Relaxed point defects in V2Mo2C3 (C2/m)

Each is one defect in a periodic cell, named by the atoms that it adds and removes. Nearby atoms may have rearranged, and its site needn't be the most stable one. Unless it was free, the lattice is the bulk crystal's, which may come from another functional.

Rh in place of one Mo atom (C30Mo19RhV20), relaxed in r2SCAN:
70
Lattice="-9.7549 0 -0.0154 -4.0446 7.4287 -5.1137 -4.0446 -7.4287 -5.1137" pbc="T T T"
C -8.106 0.002 -10.216
V -14.298 0.002 -9.658
C -15.599 -1.49 -9.001
C -10.712 0.002 -8.999
C -15.601 1.493 -9.001
Mo -12.017 -1.481 -8.346
Rh -7.212 0.001 -8.29
Mo -12.017 1.485 -8.346
Mo -14.735 -4.446 -7.019
Mo -9.867 -2.974 -7.016
Mo -14.736 -1.468 -7.021
Mo -9.883 0.002 -7.006
Mo -14.736 1.471 -7.021
Mo -9.867 2.978 -7.016
Mo -14.735 4.45 -7.019
C -11.16 -4.46 -6.358
C -6.283 -2.954 -6.353
C -11.159 -1.482 -6.355
C -11.159 1.486 -6.355
C -6.283 2.958 -6.353
C -11.16 4.464 -6.358
C -6.286 0.002 -6.339
V -12.459 -5.955 -5.678
V -7.576 -4.455 -5.683
V -12.465 -2.965 -5.699
V -7.571 -1.482 -5.66
V -12.452 0.002 -5.692
V -7.571 1.487 -5.66
V -12.465 2.968 -5.699
V -7.576 4.46 -5.683
V -12.459 5.959 -5.678
C -8.912 -5.938 -5.122
C -4.043 -4.464 -5.107
C -8.919 -2.969 -5.124
C -13.794 -1.483 -5.126
C -8.915 0.002 -5.129
C -13.794 1.487 -5.127
C -8.919 2.973 -5.124
C -4.043 4.468 -5.107
C -8.912 5.942 -5.122
V -5.381 -5.951 -4.574
V -10.238 -4.433 -4.578
V -10.252 -1.49 -4.56
V -10.252 1.494 -4.56
V -5.388 2.974 -4.55
V -10.238 4.437 -4.578
V -5.381 5.955 -4.574
V -5.388 -2.97 -4.55
V -5.358 0.002 -4.523
C -6.682 -4.451 -3.884
C -11.553 -2.969 -3.901
C -6.677 -1.483 -3.881
C -11.555 0.002 -3.896
C -6.677 1.488 -3.881
C -11.553 2.973 -3.901
C -6.682 4.455 -3.884
Mo -3.072 -4.458 -3.232
Mo -7.978 -2.963 -3.217
Mo -3.089 -1.488 -3.224
Mo -7.985 0.002 -3.229
Mo -3.089 1.492 -3.224
Mo -7.978 2.967 -3.217
Mo -3.072 4.462 -3.232
Mo -5.821 -1.475 -1.893
Mo -10.711 0.002 -1.939
Mo -5.822 1.479 -1.893
C -2.235 -1.492 -1.24
C -7.123 0.002 -1.225
C -2.236 1.496 -1.24
V -3.539 0.002 -0.57
